Relaxed structures: AgZnGaS3

In AgZnGaS3, one Ag atom in 6 was replaced by Cu or Hg. All runs used one cell of 36 atoms, in which the atoms and the lattice relaxed.

AgZnGaS3 (Cm), relaxed in r2SCAN:
{"group": "Cm", "cell": {"a": 12.928, "b": 3.799, "c": 5.665, "beta": 115.83}, "sites": [["Ag", "2a", 0.0004, 0, 0.0033], ["Ga", "2a", 0.164, 0.5, 0.6676], ["S", "2a", 0.1779, 0, 0.4409], ["S", "2a", 0.3185, 0.5, 0.0692], ["S", "2a", 0.4987, 0, 0.7011], ["Zn", "2a", 0.3327, 0, 0.3185]]}

Cu substituting for Ag in AgZnGaS3 (Cm), 1 in 6, relaxed in r2SCAN:
36
Lattice="3.995 -5.6983 5.0496 -3.995 -5.6983 -5.0496 4.8652 0 -10.0967" pbc="T T T"
S 0.939 -5.698 -10.473
S 4.186 -9.606 -8.708
S 4.186 -1.79 -8.708
S 4.182 -5.698 -8.592
Ga 1.96 -9.499 -8.467
Ga 1.96 -1.898 -8.467
Ga 1.958 -5.698 -8.432
S 1.222 -7.601 -7.289
S 1.222 -3.795 -7.289
Zn 5.339 -9.509 -6.72
Zn 5.407 -5.698 -6.655
Zn 5.339 -1.887 -6.72
Zn -1.087 -7.58 -6.604
Zn -1.087 -3.816 -6.604
S 4.915 -7.612 -5.443
S -1.695 -5.698 -5.351
S 4.915 -3.784 -5.443
Ag 2.422 -7.605 -5.064
Ag 2.422 -3.792 -5.064
Cu 8.831 -5.698 -4.994
S 1.681 -5.698 -3.56
S 1.747 -9.499 -3.522
S 1.747 -1.898 -3.522
Ga -0.538 -5.698 -3.374
Ga -0.463 -9.519 -3.31
Ga -0.463 -1.878 -3.31
S 5.21 -5.698 -2.261
S -1.214 -7.602 -2.205
S -1.214 -3.794 -2.205
Zn 2.913 -5.698 -1.623
S 2.531 -7.579 -0.313
S 2.531 -3.817 -0.313
Ag 0.026 -7.605 0.002
Ag 6.419 -5.698 -0.033
Ag 0.026 -3.792 0.002
S 2.887 -5.698 3.012

Cu substituting for Ag in AgZnGaS3 (Cm), 1 in 6, relaxed in PBEsol:
36
Lattice="3.9698 -5.682 5.0002 -3.9698 -5.682 -5.0002 4.8056 0 -9.975" pbc="T T T"
S 0.884 -5.682 -10.359
Cu 4.781 0 -9.926
S 4.157 -9.584 -8.625
S 4.157 -1.78 -8.625
S 4.154 -5.682 -8.518
Ga 1.929 -9.473 -8.365
Ga 1.929 -1.892 -8.365
Ga 1.929 -5.682 -8.331
S 1.207 -7.58 -7.175
S 1.207 -3.784 -7.175
Zn 5.285 -9.482 -6.633
Zn 5.35 -5.682 -6.573
Zn 5.285 -1.882 -6.633
Zn -1.089 -7.559 -6.538
Zn -1.089 -3.805 -6.538
S 4.836 -7.589 -5.379
S 4.836 -3.775 -5.379
S -1.708 -5.682 -5.305
Ag 2.388 -7.584 -4.995
Ag 2.388 -3.78 -4.995
S 1.746 -9.474 -3.512
S 1.688 -5.682 -3.547
S 1.746 -1.89 -3.512
Ga -0.466 -9.491 -3.278
Ga -0.533 -5.682 -3.339
Ga -0.466 -1.873 -3.278
S -1.196 -7.58 -2.154
S 5.17 -5.682 -2.192
S -1.196 -3.784 -2.154
Zn 2.883 -5.682 -1.6
S 2.473 -7.56 -0.315
S 2.473 -3.804 -0.315
Ag 0.012 -7.593 0.017
Ag 6.363 -5.682 -0.012
Ag 0.012 -3.771 0.017
S 2.873 -5.682 3.005

Hg substituting for Ag in AgZnGaS3 (Cm), 1 in 6, relaxed in r2SCAN:
36
Lattice="4.0312 -5.713 5.118 -4.0312 -5.713 -5.118 4.9577 0 -10.2717" pbc="T T T"
Zn 1.434 -7.621 -11.858
Zn 1.434 -3.805 -11.858
S 0.977 -5.713 -10.609
Ag -1.537 -5.713 -10.255
S 4.205 -9.455 -8.666
S 4.195 -5.713 -8.739
S 4.205 -1.972 -8.666
Ga 1.973 -5.713 -8.55
Ga 1.974 -9.519 -8.527
Ga 1.974 -1.907 -8.527
S 1.242 -7.612 -7.385
S 1.242 -3.814 -7.385
Zn 5.398 -5.713 -6.784
S 5.024 -7.61 -5.479
S -1.295 -5.713 -5.517
S 5.024 -3.816 -5.479
Ag 2.49 -7.61 -5.155
Ag 2.49 -3.816 -5.155
Hg -3.961 -5.713 -5.129
S 1.727 -9.521 -3.619
S 1.8 -5.713 -3.578
S 1.727 -1.905 -3.619
Ga -0.501 -9.504 -3.46
Ga -0.501 -1.922 -3.46
Ga -0.421 -5.713 -3.402
S -1.221 -7.611 -2.268
S 5.293 -5.713 -2.25
S -1.221 -3.815 -2.268
Zn 2.968 -9.501 -1.689
Zn 2.968 -1.925 -1.689
Zn 2.986 -5.713 -1.622
S 2.516 -7.632 -0.388
S 2.516 -3.794 -0.388
Ag -0.005 -7.605 -0.017
Ag -0.005 -3.821 -0.017
S 2.714 -5.713 2.727

Hg substituting for Ag in AgZnGaS3 (Cm), 1 in 6, relaxed in PBEsol:
36
Lattice="3.9892 -5.7993 5.0198 -3.9892 -5.7993 -5.0198 4.8438 0 -10.0257" pbc="T T T"
Hg 0.859 -5.799 -14.947
Zn 1.376 -7.731 -11.601
Zn 1.376 -3.868 -11.601
S 0.897 -5.799 -10.408
Ag -1.571 -5.799 -10.016
S 4.144 -5.799 -8.568
S 4.143 -9.592 -8.545
S 4.143 -2.007 -8.545
Ga 1.908 -5.799 -8.347
S 1.219 -7.718 -7.197
S 1.219 -3.88 -7.197
Zn 5.318 -5.799 -6.607
S 4.891 -7.732 -5.386
S -1.455 -5.799 -5.408
S 4.891 -3.867 -5.386
Ag 2.418 -7.73 -5.004
Ag 2.418 -3.869 -5.004
S 1.734 -9.664 -3.575
S 1.752 -5.799 -3.563
S 1.734 -1.935 -3.575
Ga -0.494 -9.642 -3.349
Ga 5.867 -7.737 -3.312
Ga -0.47 -5.799 -3.306
Ga 5.867 -3.861 -3.312
Ga -0.494 -1.956 -3.349
S -1.194 -7.729 -2.193
S 5.219 -5.799 -2.176
S -1.194 -3.87 -2.193
Zn 2.921 -9.638 -1.627
Zn 2.926 -5.799 -1.599
Zn 2.921 -1.96 -1.627
S 2.471 -7.732 -0.379
S 2.471 -3.867 -0.379
Ag 0.008 -7.684 -0.006
Ag 0.008 -3.914 -0.006
S 2.781 -5.799 2.809
